Relaxed structures from a DFT study of a free-standing (001) film of 6 cation layers cut from tetragonal (P42/nmc) Hf0.5Zr0.5O2; indexed on a 3.6 × 3.6 × 5.2 Å cell, Hf and Zr in alternate planes, with 1 HF taken up on each face per 26 Å² cell

They can include metastable forms, forms that only their symmetry keeps from distorting, and reference structures, such as a clean host or a free molecule. Many lattices were held, and may come from another functional. Learned potentials proposed many of the starting structures, and made any amorphous part.

A film (2 F, 2 H, 6 Hf, 24 O and 6 Zr atoms), relaxed in r2SCAN+rVV10:
40
Lattice="5.0628 0 0 0 5.0632 0 0 0 29.5" pbc="T T F"
F 3.493 1.767 6.98
H 4.785 4.907 6.987
O 0.936 1.14 7.168
O 4.146 4.226 7.3
Zr 2.424 0.286 8.092
Hf 4.972 2.505 8.263
O 1.649 3.59 8.708
O 3.718 1.231 9.424
O 1.169 1.297 9.72
O 4.177 3.664 9.986
Zr 2.444 2.671 10.65
Hf 4.901 0.245 10.97
O 1.578 4.281 11.51
O 3.647 1.595 12.004
O 1.107 1.611 12.308
O 4.034 4.187 12.598
Zr 2.387 0.249 13.285
Hf 4.88 2.603 13.596
O 1.206 3.976 14.264
O 3.795 1.142 14.6
O 1.26 1.39 14.9
O 3.849 3.62 15.236
Hf 0.175 4.993 15.905
Zr 2.668 2.283 16.216
O 1.021 3.409 16.902
O 3.948 0.921 17.192
O 1.408 0.937 17.496
O 3.477 3.314 17.99
Hf 0.154 2.288 18.53
Zr 2.612 4.924 18.85
O 0.878 3.931 19.514
O 3.886 1.235 19.78
O 1.337 1.302 20.077
O 3.406 4.006 20.792
Hf 0.083 0.028 21.237
Zr 2.632 2.246 21.408
O 0.91 3.37 22.2
O 4.12 1.393 22.333
F 1.563 0.765 22.52
H 0.27 2.688 22.513

A film (2 F, 2 H, 6 Hf, 24 O and 6 Zr atoms), relaxed in r2SCAN+rVV10:
40
Lattice="5.0628 0 0 0 5.0632 0 0 0 29.9" pbc="T T F"
H 4.155 0.472 7.038
F 0.43 3.646 7.008
O 4.834 1.18 7.156
O 3.03 4.257 7.622
Zr 1.355 0.127 8.136
Hf 4.148 2.796 8.41
O 2.469 1.692 8.72
O 0.639 3.868 9.52
O 0.163 1.279 9.785
O 3.37 3.498 10.288
Zr 1.725 2.348 10.713
Hf 4.587 4.874 11.151
O 2.914 0.927 11.486
O 1.064 3.765 12.143
O 0.568 1.291 12.426
O 3.782 4.113 12.982
Zr 2.141 0.211 13.385
Hf 5.009 2.748 13.814
O 3.356 1.607 14.179
O 1.486 3.837 14.801
O 0.993 1.249 15.076
O 4.212 3.498 15.66
Zr 2.568 2.335 16.05
Hf 0.374 4.866 16.481
O 3.789 0.947 16.858
O 1.914 3.782 17.451
O 1.416 1.309 17.733
O 4.655 4.129 18.353
Zr 2.994 0.207 18.713
Hf 0.793 2.734 19.152
O 4.209 1.599 19.56
O 2.318 3.819 20.092
O 1.851 1.231 20.35
O 0.043 3.403 21.122
Zr 3.453 2.266 21.475
Hf 1.187 4.945 21.703
O 4.555 0.798 22.232
O 2.696 3.895 22.729
F 2.063 1.38 22.872
H 3.379 4.585 22.892

A film (2 F, 2 H, 6 Hf, 24 O and 6 Zr atoms), relaxed in r2SCAN+rVV10:
40
Lattice="5.0628 0 0 0 5.0632 0 0 0 29.5" pbc="T T F"
F 1.544 3.466 6.995
H 4.71 4.775 7.01
O 0.906 0.934 7.161
O 4.038 4.125 7.331
Hf 0.086 2.445 8.116
Zr 2.285 5.01 8.249
O 3.377 1.705 8.707
O 0.993 3.757 9.436
O 1.056 1.227 9.691
O 3.421 4.254 10.06
Zr 2.444 2.475 10.646
Hf 0.043 4.961 10.984
O 4.101 1.7 11.494
O 1.405 3.683 12.024
O 1.387 1.154 12.26
O 4.097 4.219 12.71
Hf 0.055 2.425 13.273
Zr 2.411 4.956 13.598
O 3.412 1.726 14.128
O 1.017 3.703 14.638
O 1.018 1.172 14.862
O 3.412 4.258 15.372
Zr 2.411 2.424 15.903
Hf 0.055 4.957 16.228
O 4.097 1.688 16.79
O 1.388 3.686 17.24
O 1.406 1.152 17.476
O 4.103 4.232 18.006
Hf 0.045 2.43 18.517
Zr 2.446 5.008 18.855
O 3.423 1.723 19.44
O 1.058 3.759 19.81
O 0.995 1.225 20.064
O 3.379 4.237 20.793
Zr 2.288 2.479 21.251
Hf 0.089 4.977 21.384
O 4.041 1.593 22.169
O 0.909 3.466 22.339
F 1.547 0.934 22.505
H 4.713 2.244 22.49
